Relaxed surfaces of Mg3BeGa5 (P321)

Miller indices refer to the conventional cell with roughly a = 7.2 Å, c = 6.9 Å. A slab's termination, or an adsorbate's site, needn't be the most stable one. Unless it was free, the lattice is the bulk crystal's, which may come from another functional.

A (11-22) slab (8 Be, 40 Ga and 24 Mg atoms), relaxed in RPBE with the first 36 atoms held:
72
Lattice="10.209 0 0 0 12.8031 0 0 0 23.4378" pbc="T T F"
Ga 6.617 4.241 9.709
Ga 6.478 8.673 9.842
Ga 6.445 12.692 9.873
Ga 1.917 2.16 10.134
Ga 1.745 6.513 10.298
Ga 1.778 10.532 10.267
Mg 3.742 4.327 10.422
Mg 8.866 6.402 10.403
Mg 3.742 8.476 10.422
Mg 3.668 0 10.493
Mg 8.8 2.187 10.466
Mg 8.8 10.616 10.466
Ga 0.473 0 10.612
Ga 0.425 4.268 10.562
Be 0.424 8.535 10.561
Ga 6.069 6.402 11.128
Ga 6.117 2.134 11.179
Be 6.118 10.669 11.179
Ga 3.941 10.643 12.258
Ga 3.802 2.271 12.391
Ga 3.769 6.291 12.423
Ga 9.45 8.562 12.683
Ga 9.278 0.111 12.847
Ga 9.311 4.13 12.816
Mg 6.19 0 12.953
Mg 1.066 2.075 12.971
Mg 6.123 4.215 13.016
Mg 0.992 6.402 13.042
Mg 6.123 8.588 13.016
Mg 1.066 10.728 12.971
Be 7.957 2.134 13.11
Ga 7.958 10.669 13.111
Ga 8.006 6.402 13.161
Ga 3.393 0 13.678
Be 3.442 4.268 13.729
Ga 3.441 8.535 13.728
Ga 4.678 8.59 7.389
Ga 4.731 4.104 7.483
Ga 4.594 0.127 7.6
Ga 9.706 2.357 7.609
Ga 9.938 6.125 7.691
Mg 1.682 0.504 7.756
Mg 1.806 4.025 7.817
Ga 0.082 10.744 7.752
Mg 6.72 2.081 7.867
Mg 6.7 6.408 7.903
Mg 1.578 8.316 7.946
Ga 3.17 10.738 7.939
Mg 6.49 10.741 7.854
Ga 3.597 6.341 8.143
Ga 8.828 8.542 8.366
Ga 8.748 12.798 8.37
Be 3.772 2.154 8.543
Be 8.748 4.264 8.669
Ga 1.182 4.23 14.964
Ga 1.101 8.602 15.073
Ga 6.722 2.049 15.199
Ga 1.053 12.789 15.185
Ga 9.649 2.11 15.41
Ga 6.282 6.572 15.421
Mg 3.183 2.192 15.506
Mg 3.262 6.336 15.497
Be 5.119 8.539 15.471
Mg 8.315 8.825 15.499
Ga 6.046 10.614 15.477
Mg 8.161 4.51 15.602
Be 0.203 10.663 15.553
Mg 3.115 10.672 15.673
Mg 8.276 12.287 15.654
Ga 5.198 4.184 15.834
Ga 10.189 6.417 15.9
Ga 5.104 0.142 16.074

A (11-22) slab (8 Be, 40 Ga and 24 Mg atoms), relaxed in RPBE with the first 36 atoms held:
72
Lattice="10.209 0 0 0 12.8031 0 0 0 23.4378" pbc="T T F"
Ga 4.678 8.59 6.139
Ga 4.731 4.104 6.233
Ga 4.594 0.127 6.35
Ga 9.706 2.357 6.359
Ga 9.938 6.125 6.441
Mg 1.682 0.504 6.506
Ga 0.082 10.744 6.502
Mg 6.72 2.081 6.617
Mg 1.806 4.025 6.567
Mg 6.49 10.741 6.604
Mg 6.7 6.408 6.653
Mg 1.578 8.316 6.696
Ga 3.17 10.738 6.689
Ga 3.597 6.341 6.893
Ga 8.828 8.542 7.116
Ga 8.748 12.798 7.12
Be 3.772 2.154 7.293
Be 8.748 4.264 7.419
Ga 6.617 4.241 8.459
Ga 6.478 8.673 8.592
Ga 6.445 12.692 8.623
Ga 1.917 2.16 8.884
Ga 1.745 6.513 9.048
Ga 1.778 10.532 9.017
Mg 3.668 0 9.243
Mg 8.8 2.187 9.216
Mg 3.742 4.327 9.172
Mg 8.866 6.402 9.153
Mg 3.742 8.476 9.172
Mg 8.8 10.616 9.216
Ga 0.425 4.268 9.312
Be 0.424 8.535 9.311
Ga 0.473 0 9.362
Ga 6.117 2.134 9.929
Ga 6.069 6.402 9.878
Be 6.118 10.669 9.929
Ga 3.756 2.215 11.131
Ga 3.693 6.332 11.145
Ga 3.986 10.649 11.115
Ga 9.371 8.716 11.433
Ga 9.112 4.14 11.53
Mg 1.266 10.825 11.621
Ga 9.12 -0.001 11.654
Mg 0.986 2.033 11.658
Mg 0.902 6.456 11.739
Mg 5.859 8.47 11.696
Be 7.897 2.107 11.816
Mg 5.935 0.135 11.858
Ga 7.485 10.653 11.904
Be 2.892 4.25 11.979
Ga 7.936 6.468 12.043
Mg 5.796 4.223 12.099
Ga 3.158 0.047 12.602
Ga 3.179 8.504 12.659
Be 9.487 10.696 13.13
Ga 1.009 4.238 13.652
Ga 0.772 8.972 13.872
Ga 6.742 2.113 14.009
Ga 9.584 1.986 14.094
Mg 3.45 2.604 14.098
Mg 3.418 5.95 14.068
Ga 0.742 12.46 14.058
Ga 6.262 6.528 14.241
Mg 7.906 8.843 14.222
Be 5.019 8.508 14.278
Mg 8.244 4.497 14.445
Ga 10.036 6.613 14.493
Mg 3.039 10.653 14.531
Mg 7.9 12.311 14.473
Ga 4.939 0.25 14.814
Ga 5.789 10.594 14.904
Ga 5.482 4.201 15.262

A (11-22) slab (8 Be, 40 Ga and 24 Mg atoms), relaxed in RPBE with the first 36 atoms held:
72
Lattice="10.209 0 0 0 12.8031 0 0 0 23.4378" pbc="T T F"
Ga 5.104 0.142 6.113
Ga 10.189 6.417 6.288
Ga 5.198 4.184 6.353
Mg 3.115 10.672 6.515
Mg 8.276 12.287 6.534
Mg 8.161 4.51 6.586
Be 0.203 10.663 6.635
Mg 3.183 2.192 6.682
Mg 3.262 6.336 6.691
Be 5.119 8.539 6.717
Mg 8.315 8.825 6.689
Ga 6.046 10.614 6.711
Ga 9.649 2.11 6.777
Ga 6.282 6.572 6.766
Ga 6.722 2.049 6.989
Ga 1.053 12.789 7.003
Ga 1.101 8.602 7.115
Ga 1.182 4.23 7.224
Ga 3.393 0 8.51
Be 3.442 4.268 8.459
Ga 3.441 8.535 8.46
Ga 8.006 6.402 9.026
Be 7.957 2.134 9.077
Mg 0.992 6.402 9.146
Ga 7.958 10.669 9.077
Mg 6.19 0 9.235
Mg 1.066 2.075 9.217
Mg 6.123 4.215 9.172
Mg 6.123 8.588 9.172
Mg 1.066 10.728 9.217
Ga 9.278 0.111 9.34
Ga 9.311 4.13 9.372
Ga 9.45 8.562 9.505
Ga 3.802 2.271 9.797
Ga 3.769 6.291 9.765
Ga 3.941 10.643 9.929
Ga 6.126 2.103 11.016
Ga 6.116 6.446 11.048
Be 6.17 10.623 11.004
Be 0.943 8.504 11.208
Mg 8.889 2.144 11.624
Ga 0.596 12.758 11.627
Ga 0.44 4.318 11.782
Mg 3.914 4.346 11.849
Mg 3.953 8.503 11.814
Ga 1.945 6.435 11.894
Mg 8.989 6.77 11.851
Mg 9.022 10.312 11.871
Ga 1.949 10.538 11.948
Ga 2.08 2.169 11.976
Ga 6.969 12.599 12.021
Mg 4.022 12.687 11.977
Ga 6.692 4.269 12.337
Ga 6.683 8.672 12.409
Be 8.722 4.337 13.409
Be 3.86 2.163 13.677
Ga 8.892 0.012 13.864
Mg 1.464 8.33 13.994
Mg 6.709 1.962 14.117
Ga 3.65 6.382 14.16
Mg 6.782 6.287 14.323
Mg 6.396 10.963 14.263
Mg 1.707 0.624 14.445
Mg 1.961 4.001 14.439
Ga 3.162 10.773 14.39
Ga 9.737 2.512 14.515
Ga 10.012 6.035 14.501
Ga 8.577 8.625 14.521
Ga 0.24 10.801 14.508
Ga 4.854 4.103 14.74
Ga 4.811 8.634 14.772
Ga 4.539 0.222 14.911

A (11-22) slab with Cl added as an adsorbate (8 Be, 1 Cl, 40 Ga and 24 Mg atoms), relaxed in RPBE with the first 36 atoms held:
73
Lattice="10.209 0 0 0 12.8031 0 0 0 23.4378" pbc="T T F"
Ga 4.678 8.59 6.139
Ga 4.731 4.104 6.233
Ga 4.594 0.127 6.35
Ga 9.706 2.357 6.359
Ga 9.938 6.125 6.441
Mg 1.682 0.504 6.506
Ga 0.082 10.744 6.502
Mg 6.72 2.081 6.617
Mg 1.806 4.025 6.567
Mg 6.49 10.741 6.604
Mg 6.7 6.408 6.653
Mg 1.578 8.316 6.696
Ga 3.17 10.738 6.689
Ga 3.597 6.341 6.893
Ga 8.828 8.542 7.116
Ga 8.748 12.798 7.12
Be 3.772 2.154 7.293
Be 8.748 4.264 7.419
Ga 6.617 4.241 8.459
Ga 6.478 8.673 8.592
Ga 6.445 12.692 8.623
Ga 1.917 2.16 8.884
Ga 1.745 6.513 9.048
Ga 1.778 10.532 9.017
Mg 3.668 0 9.243
Mg 8.8 2.187 9.216
Mg 3.742 4.327 9.172
Mg 8.866 6.402 9.153
Mg 3.742 8.476 9.172
Mg 8.8 10.616 9.216
Ga 0.425 4.268 9.312
Be 0.424 8.535 9.311
Ga 0.473 0 9.362
Ga 6.117 2.134 9.929
Ga 6.069 6.402 9.878
Be 6.118 10.669 9.929
Ga 3.771 2.208 11.147
Ga 3.981 10.632 11.091
Ga 3.703 6.377 11.194
Ga 9.082 4.124 11.544
Ga 9.428 8.709 11.464
Ga 9.144 0.001 11.711
Mg 1.002 2.04 11.671
Mg 0.886 6.386 11.718
Mg 5.857 8.427 11.742
Mg 1.287 10.895 11.672
Mg 5.952 0.151 11.847
Ga 7.56 10.628 11.831
Be 7.929 2.072 11.85
Be 2.95 4.257 11.991
Mg 5.833 4.243 12.075
Ga 7.966 6.484 12.072
Ga 3.203 12.785 12.745
Ga 3.231 8.628 12.828
Be 9.477 10.72 13.185
Ga 1.02 4.231 13.68
Ga 5.572 10.657 13.746
Ga 0.777 9.017 13.908
Ga 6.732 2.113 14.018
Ga 9.61 1.971 14.098
Mg 3.503 2.587 14.071
Mg 3.447 5.941 14.051
Ga 6.324 6.554 14.248
Ga 0.767 12.412 14.207
Mg 7.917 8.882 14.251
Ga 10.046 6.637 14.446
Mg 8.287 4.475 14.479
Mg 7.862 12.31 14.474
Be 4.965 8.497 14.699
Ga 4.945 0.173 15.027
Mg 2.975 10.642 15.045
Ga 5.492 4.223 15.271
Cl 4.082 8.877 16.503

A (11-22) slab with Cl added as an adsorbate (8 Be, 1 Cl, 40 Ga and 24 Mg atoms), relaxed in RPBE with the first 36 atoms held:
73
Lattice="10.209 0 0 0 12.8031 0 0 0 23.4378" pbc="T T F"
Ga 4.678 8.59 6.139
Ga 4.731 4.104 6.233
Ga 4.594 0.127 6.35
Ga 9.706 2.357 6.359
Ga 9.938 6.125 6.441
Mg 1.682 0.504 6.506
Ga 0.082 10.744 6.502
Mg 6.72 2.081 6.617
Mg 1.806 4.025 6.567
Mg 6.49 10.741 6.604
Mg 6.7 6.408 6.653
Mg 1.578 8.316 6.696
Ga 3.17 10.738 6.689
Ga 3.597 6.341 6.893
Ga 8.828 8.542 7.116
Ga 8.748 12.798 7.12
Be 3.772 2.154 7.293
Be 8.748 4.264 7.419
Ga 6.617 4.241 8.459
Ga 6.478 8.673 8.592
Ga 6.445 12.692 8.623
Ga 1.917 2.16 8.884
Ga 1.745 6.513 9.048
Ga 1.778 10.532 9.017
Mg 3.668 0 9.243
Mg 8.8 2.187 9.216
Mg 3.742 4.327 9.172
Mg 8.866 6.402 9.153
Mg 3.742 8.476 9.172
Mg 8.8 10.616 9.216
Ga 0.425 4.268 9.312
Be 0.424 8.535 9.311
Ga 0.473 0 9.362
Ga 6.117 2.134 9.929
Ga 6.069 6.402 9.878
Be 6.118 10.669 9.929
Ga 3.806 2.233 11.14
Ga 3.915 10.648 11.053
Ga 3.728 6.307 11.162
Ga 9.386 8.533 11.415
Ga 9.111 0.171 11.569
Mg 1.055 2.143 11.623
Ga 9.076 4.086 11.595
Mg 6.029 8.564 11.615
Mg 0.912 6.269 11.734
Mg 0.954 10.822 11.725
Mg 6.018 0.046 11.822
Be 7.803 2.121 11.809
Ga 7.873 10.665 11.95
Be 2.999 4.237 12.092
Mg 5.83 4.232 12.107
Ga 7.908 6.399 12.085
Ga 3.246 0.034 12.488
Ga 3.331 8.514 12.54
Ga 0.998 8.677 13.682
Ga 0.977 0.071 13.849
Ga 1.103 4.192 13.774
Ga 9.5 2.134 13.945
Ga 5.913 10.643 13.939
Ga 6.682 2.139 14.048
Mg 3.451 2.477 14.128
Mg 3.372 6.064 14.109
Be 5.117 8.51 14.159
Mg 8.126 8.663 14.159
Ga 6.233 6.524 14.298
Mg 8.098 12.448 14.36
Mg 3.084 10.671 14.474
Mg 8.209 4.571 14.569
Ga 10.187 6.5 14.589
Be 0.374 10.747 14.601
Ga 5.003 0.136 14.91
Ga 5.396 4.213 15.268
Cl 9.084 10.659 15.978

A (11-22) slab with Cl added as an adsorbate (8 Be, 1 Cl, 40 Ga and 24 Mg atoms), relaxed in RPBE with the first 36 atoms held:
73
Lattice="10.209 0 0 0 12.8031 0 0 0 23.4378" pbc="T T F"
Ga 5.104 0.142 6.113
Ga 10.189 6.417 6.288
Ga 5.198 4.184 6.353
Mg 3.115 10.672 6.515
Mg 8.276 12.287 6.534
Mg 8.161 4.51 6.586
Be 0.203 10.663 6.635
Mg 3.183 2.192 6.682
Mg 3.262 6.336 6.691
Be 5.119 8.539 6.717
Mg 8.315 8.825 6.689
Ga 6.046 10.614 6.711
Ga 9.649 2.11 6.777
Ga 6.282 6.572 6.766
Ga 6.722 2.049 6.989
Ga 1.053 12.789 7.003
Ga 1.101 8.602 7.115
Ga 1.182 4.23 7.224
Ga 3.393 0 8.51
Be 3.442 4.268 8.459
Ga 3.441 8.535 8.46
Ga 8.006 6.402 9.026
Be 7.957 2.134 9.077
Mg 0.992 6.402 9.146
Ga 7.958 10.669 9.077
Mg 6.19 0 9.235
Mg 1.066 2.075 9.217
Mg 6.123 4.215 9.172
Mg 6.123 8.588 9.172
Mg 1.066 10.728 9.217
Ga 9.278 0.111 9.34
Ga 9.311 4.13 9.372
Ga 9.45 8.562 9.505
Ga 3.802 2.271 9.797
Ga 3.769 6.291 9.765
Ga 3.941 10.643 9.929
Be 6.157 10.653 11.004
Ga 6.084 2.075 11.127
Ga 6.086 6.488 11.134
Mg 8.865 2.125 11.597
Be 0.541 8.538 11.561
Ga 0.621 12.798 11.589
Mg 8.944 6.431 11.687
Ga 0.522 4.235 11.832
Mg 3.846 8.479 11.751
Mg 8.875 10.553 11.793
Mg 3.845 12.682 11.828
Mg 3.88 4.431 11.896
Ga 1.826 6.511 11.919
Ga 2.12 2.178 11.979
Ga 1.866 10.525 12.026
Ga 6.727 4.294 12.379
Ga 6.644 12.534 12.371
Ga 6.549 8.789 12.514
Be 4.027 2.156 13.532
Be 8.821 4.237 13.457
Ga 8.971 0.005 13.667
Ga 8.972 8.412 13.714
Mg 6.88 2.079 14.231
Mg 6.712 6.419 14.241
Mg 1.572 8.505 14.183
Ga 3.298 6.267 14.273
Mg 1.756 0.465 14.366
Ga 0.018 5.998 14.418
Ga 3.232 10.803 14.438
Ga 9.808 2.375 14.537
Mg 2.033 3.732 14.564
Ga 4.696 0.191 14.661
Ga 4.897 4.147 14.742
Ga 4.607 8.535 14.664
Ga 9.995 10.684 14.835
Mg 6.489 10.795 14.856
Cl 7.963 10.614 16.692

A (11-22) slab with OH added as an adsorbate (8 Be, 40 Ga, 1 H, 24 Mg and 1 O atoms), relaxed in RPBE with the first 36 atoms held:
74
Lattice="10.209 0 0 0 12.8031 0 0 0 23.4378" pbc="T T F"
Ga 4.678 8.59 6.139
Ga 4.731 4.104 6.233
Ga 4.594 0.127 6.35
Ga 9.706 2.357 6.359
Ga 9.938 6.125 6.441
Mg 1.682 0.504 6.506
Ga 0.082 10.744 6.502
Mg 6.72 2.081 6.617
Mg 1.806 4.025 6.567
Mg 6.49 10.741 6.604
Mg 6.7 6.408 6.653
Mg 1.578 8.316 6.696
Ga 3.17 10.738 6.689
Ga 3.597 6.341 6.893
Ga 8.828 8.542 7.116
Ga 8.748 12.798 7.12
Be 3.772 2.154 7.293
Be 8.748 4.264 7.419
Ga 6.617 4.241 8.459
Ga 6.478 8.673 8.592
Ga 6.445 12.692 8.623
Ga 1.917 2.16 8.884
Ga 1.745 6.513 9.048
Ga 1.778 10.532 9.017
Mg 3.668 0 9.243
Mg 8.8 2.187 9.216
Mg 3.742 4.327 9.172
Mg 8.866 6.402 9.153
Mg 3.742 8.476 9.172
Mg 8.8 10.616 9.216
Ga 0.425 4.268 9.312
Be 0.424 8.535 9.311
Ga 0.473 0 9.362
Ga 6.117 2.134 9.929
Ga 6.069 6.402 9.878
Be 6.118 10.669 9.929
Ga 3.918 10.63 11.06
Ga 3.796 2.252 11.153
Ga 3.734 6.328 11.166
Ga 9.38 8.56 11.423
Ga 9.105 0.173 11.579
Mg 1.046 2.178 11.633
Ga 9.069 4.096 11.573
Mg 6.032 8.541 11.616
Mg 0.925 6.27 11.734
Mg 0.958 10.84 11.711
Mg 5.983 0.068 11.817
Be 7.799 2.132 11.833
Ga 7.803 10.689 11.862
Mg 5.843 4.242 12.121
Be 2.994 4.268 12.112
Ga 7.93 6.411 12.081
Ga 3.224 0.028 12.472
Ga 3.386 8.527 12.651
Ga 1 8.673 13.655
Ga 1.08 4.237 13.831
Ga 0.999 0.067 13.881
Ga 9.499 2.047 13.939
Ga 5.713 10.652 13.869
Ga 6.641 2.075 14.053
Mg 3.438 2.499 14.144
Mg 3.557 6.025 14.098
Be 5.218 8.437 14.208
Mg 8.072 8.905 14.167
Mg 8.003 12.357 14.31
Ga 6.455 6.52 14.412
Ga 9.951 6.574 14.446
Mg 8.247 4.411 14.547
Be 0.21 10.732 14.484
Mg 2.919 10.722 14.559
Ga 4.915 0.121 14.96
O 8.976 10.654 15.237
Ga 5.468 4.188 15.31
H 9.041 10.599 16.208

A (11-22) slab with OH added as an adsorbate (8 Be, 40 Ga, 1 H, 24 Mg and 1 O atoms), relaxed in RPBE with the first 36 atoms held:
74
Lattice="10.209 0 0 0 12.8031 0 0 0 23.4378" pbc="T T F"
Ga 4.678 8.59 6.139
Ga 4.731 4.104 6.233
Ga 4.594 0.127 6.35
Ga 9.706 2.357 6.359
Ga 9.938 6.125 6.441
Mg 1.682 0.504 6.506
Ga 0.082 10.744 6.502
Mg 6.72 2.081 6.617
Mg 1.806 4.025 6.567
Mg 6.49 10.741 6.604
Mg 6.7 6.408 6.653
Mg 1.578 8.316 6.696
Ga 3.17 10.738 6.689
Ga 3.597 6.341 6.893
Ga 8.828 8.542 7.116
Ga 8.748 12.798 7.12
Be 3.772 2.154 7.293
Be 8.748 4.264 7.419
Ga 6.617 4.241 8.459
Ga 6.478 8.673 8.592
Ga 6.445 12.692 8.623
Ga 1.917 2.16 8.884
Ga 1.745 6.513 9.048
Ga 1.778 10.532 9.017
Mg 3.668 0 9.243
Mg 8.8 2.187 9.216
Mg 3.742 4.327 9.172
Mg 8.866 6.402 9.153
Mg 3.742 8.476 9.172
Mg 8.8 10.616 9.216
Ga 0.425 4.268 9.312
Be 0.424 8.535 9.311
Ga 0.473 0 9.362
Ga 6.117 2.134 9.929
Ga 6.069 6.402 9.878
Be 6.118 10.669 9.929
Ga 3.909 10.636 11
Ga 3.82 2.243 11.13
Ga 3.714 6.291 11.192
Ga 9.387 8.562 11.397
Mg 1.07 2.12 11.597
Ga 9.093 4.09 11.588
Mg 5.974 8.6 11.649
Ga 9.147 0.15 11.659
Mg 6.101 0.001 11.841
Be 7.83 2.118 11.774
Mg 0.878 6.317 11.782
Mg 0.995 10.833 11.78
Ga 7.855 6.386 12.003
Ga 7.876 10.634 12.032
Mg 5.841 4.164 12.1
Be 3.016 4.215 12.156
Ga 3.334 0.018 12.392
Ga 3.212 8.526 12.454
Ga 1.083 4.152 13.716
Ga 1.193 0.167 13.888
Ga 9.5 2.106 13.92
Ga 0.981 8.722 13.851
Ga 6.773 2.087 14.042
Mg 3.402 2.363 14.138
Mg 8.198 8.357 14.1
Be 4.961 8.462 14.13
Mg 3.22 6.119 14.184
Ga 6.071 6.45 14.199
Ga 6.166 10.424 14.284
Mg 3.244 10.677 14.339
Mg 8.237 4.669 14.498
Mg 8.204 12.353 14.562
Ga 5.139 0.059 14.816
Ga 0.187 6.425 14.83
Be 0.461 10.893 14.797
Ga 5.356 4.124 15.204
O 9.473 11.223 15.724
H 9.052 10.49 16.206

A (11-22) slab (8 Be, 40 Ga and 24 Mg atoms), relaxed in RPBE with the first 36 atoms held:
72
Lattice="10.209 0 0 0 12.8031 0 0 0 23.4378" pbc="T T F"
Ga 4.678 8.59 6.139
Ga 4.731 4.104 6.233
Ga 4.594 0.127 6.35
Ga 9.706 2.357 6.359
Ga 9.938 6.125 6.441
Mg 1.682 0.504 6.506
Ga 0.082 10.744 6.502
Mg 6.72 2.081 6.617
Mg 1.806 4.025 6.567
Mg 6.49 10.741 6.604
Mg 6.7 6.408 6.653
Mg 1.578 8.316 6.696
Ga 3.17 10.738 6.689
Ga 3.597 6.341 6.893
Ga 8.828 8.542 7.116
Ga 8.748 12.798 7.12
Be 3.772 2.154 7.293
Be 8.748 4.264 7.419
Ga 6.617 4.241 8.459
Ga 6.478 8.673 8.592
Ga 6.445 12.692 8.623
Ga 1.917 2.16 8.884
Ga 1.745 6.513 9.048
Ga 1.778 10.532 9.017
Mg 3.668 0 9.243
Mg 8.8 2.187 9.216
Mg 3.742 4.327 9.172
Mg 8.866 6.402 9.153
Mg 3.742 8.476 9.172
Mg 8.8 10.616 9.216
Ga 0.425 4.268 9.312
Be 0.424 8.535 9.311
Ga 0.473 0 9.362
Ga 6.117 2.134 9.929
Ga 6.069 6.402 9.878
Be 6.118 10.669 9.929
Ga 3.772 2.224 11.15
Ga 4.006 10.648 11.144
Ga 3.709 6.331 11.166
Ga 9.367 8.726 11.434
Ga 9.114 4.134 11.544
Mg 1.273 10.836 11.619
Mg 0.987 2.046 11.653
Mg 0.904 6.453 11.738
Mg 5.899 8.458 11.689
Ga 9.122 12.795 11.666
Be 7.954 2.093 11.829
Mg 5.962 0.152 11.885
Ga 7.486 10.658 11.935
Be 2.939 4.254 12
Mg 5.84 4.233 12.093
Ga 7.991 6.467 12.066
Ga 3.18 0.061 12.59
Ga 3.201 8.5 12.678
Be 9.502 10.709 13.146
Ga 1.026 4.249 13.663
Ga 0.785 8.986 13.871
Ga 6.786 2.149 14.017
Ga 9.613 2.019 14.088
Mg 3.466 2.624 14.114
Mg 3.447 5.955 14.073
Ga 0.765 12.479 14.06
Ga 6.3 6.544 14.221
Mg 7.955 8.843 14.226
Be 5.062 8.536 14.259
Mg 8.285 4.524 14.484
Ga 10.083 6.622 14.504
Mg 3.059 10.679 14.511
Mg 7.956 12.365 14.483
Ga 4.943 0.287 14.837
Ga 5.836 10.649 14.784
Ga 5.507 4.226 15.283

A (0001) slab (8 Be, 40 Ga and 24 Mg atoms), relaxed in RPBE with the first 30 atoms held:
72
Lattice="7.3919 0 0 0 12.8031 0 0 0 28.4031" pbc="T T F"
Ga 3.696 2.134 12.015
Be 0 4.268 12.014
Ga 0 8.535 12.015
Be 3.696 10.669 12.014
Ga 0 0 12.085
Ga 3.696 6.402 12.085
Ga 6.209 2.271 12.734
Ga 2.321 4.241 12.734
Ga 6.255 6.291 12.734
Ga 2.513 8.673 12.734
Ga 6.016 10.643 12.734
Ga 2.559 12.692 12.734
Mg 4.996 0 14.202
Mg 1.198 2.075 14.202
Mg 4.894 4.327 14.202
Mg 1.3 6.402 14.202
Mg 4.894 8.476 14.202
Mg 1.198 10.728 14.202
Ga 2.559 0.111 15.669
Ga 6.016 2.16 15.669
Ga 2.513 4.13 15.669
Ga 6.255 6.513 15.669
Ga 2.321 8.562 15.669
Ga 6.209 10.532 15.669
Ga 0 0 16.318
Ga 3.696 6.402 16.318
Be 3.696 2.134 16.389
Ga 0 4.268 16.388
Be 0 8.535 16.389
Ga 3.696 10.669 16.388
Mg 1.106 11.197 7.139
Mg 5.422 12.687 7.151
Mg 0.855 1.983 7.35
Ga 3.671 10.642 8.358
Ga 2.606 0.263 8.529
Ga 6.264 10.365 8.474
Ga 5.809 2.177 8.641
Ga 2.186 8.53 8.743
Ga 2.569 4.132 8.899
Ga 7.367 4.266 8.998
Ga 6.216 6.613 9.017
Ga 3.669 6.449 9.144
Ga 7.348 12.771 9.407
Be 3.644 2.131 9.501
Be 7.38 8.593 9.53
Mg 4.814 8.833 10.524
Mg 4.717 12.589 10.539
Mg 5.022 4.218 10.648
Mg 1.474 10.685 10.61
Mg 1.163 2.22 10.717
Mg 1.201 6.325 10.67
Mg 4.897 0.076 17.733
Mg 4.859 4.181 17.686
Mg 1.326 2.183 17.755
Mg 5.17 8.52 17.793
Mg 1.021 6.616 17.864
Mg 1.118 10.372 17.879
Be 7.34 4.271 18.902
Be 3.684 10.611 18.873
Ga 3.652 6.433 18.996
Ga 7.365 12.755 19.259
Ga 3.671 2.135 19.405
Ga 2.52 12.592 19.386
Ga 6.265 2.269 19.504
Ga 5.882 10.675 19.66
Ga 2.113 4.225 19.762
Ga 6.302 6.139 19.875
Ga 2.568 8.839 19.929
Ga 7.367 8.562 20.045
Mg 4.551 4.419 21.053
Mg 1.726 6.517 21.252
Mg 4.802 8.008 21.264
